Relaxed point defects in CoGe2 (Fm-3m)

Each is one defect in a periodic cell, named by the atoms that it adds and removes. Nearby atoms may have rearranged, and its site needn't be the most stable one. Unless it was free, the lattice is the bulk crystal's, which may come from another functional.

As in place of one Co atom (AsCo15Ge32), relaxed in r2SCAN:
48
Lattice="-5.6008 5.6008 -5.6008 5.6008 5.6008 -5.6008 5.6008 -5.6008 -5.6008" pbc="T T T"
Ge 4.198 4.198 -12.575
Co 2.792 2.792 -11.202
Ge 4.227 1.403 -9.798
Ge 6.974 1.403 -9.798
Ge 1.403 4.227 -9.798
Ge 4.198 4.198 -9.828
Ge 1.403 6.974 -9.798
Ge 1.512 1.512 -9.689
Co 2.792 0 -8.409
Co 8.409 0 -8.409
Co 0 2.792 -8.409
Co 5.601 2.809 -8.393
Co 2.809 5.601 -8.393
Co 0 8.409 -8.409
Ge 4.088 4.088 -7.113
Ge 1.403 -1.403 -6.974
Ge 4.198 -1.374 -7.004
Ge 7.004 -1.374 -7.004
Ge -1.403 1.403 -6.974
Ge 1.403 1.403 -6.974
Ge 4.198 1.374 -7.004
Ge 7.004 1.374 -7.004
Ge -1.374 4.198 -7.004
Ge 1.374 4.198 -7.004
Ge -1.374 7.004 -7.004
Ge 1.374 7.004 -7.004
Co 2.809 -2.809 -5.601
Co 0 0 -5.601
Co 5.601 0 -5.601
Co -2.809 2.809 -5.601
Co 2.809 2.809 -5.601
Co 0 5.601 -5.601
Ge 1.403 -1.403 -4.227
Ge 4.198 -1.374 -4.198
Ge -1.403 1.403 -4.227
Ge 1.403 1.403 -4.227
Ge 4.198 1.374 -4.198
Ge -1.374 4.198 -4.198
Ge 1.374 4.198 -4.198
Ge 4.088 -4.088 -4.088
Ge -4.088 4.088 -4.088
Ge 4.088 4.088 -4.088
Co 2.792 0 -2.792
Co 0 2.792 -2.792
Ge 1.512 -1.512 -1.512
Ge -1.512 1.512 -1.512
Ge 1.512 1.512 -1.512
As 0 0 0

As in place of one Ge atom (AsCo16Ge31), relaxed in r2SCAN:
48
Lattice="-5.6008 5.6008 -5.6008 5.6008 5.6008 -5.6008 5.6008 -5.6008 -5.6008" pbc="T T T"
Ge 4.212 4.21 -15.393
Co 5.596 2.797 -13.99
Co 2.8 5.594 -13.99
Ge 4.199 1.396 -12.593
Ge 7.006 1.403 -12.6
Ge 1.398 4.197 -12.593
Ge 4.191 4.189 -12.585
Ge 1.406 7.004 -12.6
Co 0.035 0.033 -11.17
Co 2.776 2.774 -11.17
Co 5.596 5.594 -11.193
Ge 4.199 -1.391 -9.807
Ge 7.006 -1.397 -9.799
As 1.405 1.403 -9.799
Ge 4.25 1.403 -9.799
Ge 7.006 1.403 -9.799
Ge 9.763 1.403 -9.799
Ge -1.388 4.197 -9.807
Ge 1.405 4.247 -9.8
Ge 4.199 4.197 -9.792
Ge -1.395 7.004 -9.799
Ge 1.405 7.004 -9.799
Ge 1.405 9.76 -9.799
Co 5.596 -2.788 -8.405
Co 2.776 0.032 -8.429
Co 0.035 2.774 -8.429
Co 5.612 2.813 -8.39
Co -2.786 5.594 -8.405
Co 2.815 5.61 -8.39
Ge 4.212 -4.19 -6.993
Ge 1.398 -1.391 -7.006
Ge 4.191 -1.382 -7.014
Ge -1.388 1.396 -7.006
Ge 1.405 1.403 -6.955
Ge 4.199 1.411 -7.006
Ge -4.188 4.21 -6.993
Ge -1.38 4.189 -7.014
Ge 1.413 4.197 -7.006
Ge 4.221 4.218 -6.984
Co 2.799 -2.788 -5.608
Co 5.596 0.009 -5.609
Co -2.786 2.797 -5.608
Co 2.815 2.813 -5.593
Co 0.011 5.594 -5.609
Ge 1.406 -1.397 -4.199
Ge -1.395 1.403 -4.199
Ge 1.405 1.403 -4.199
Ge 1.405 1.403 -1.442
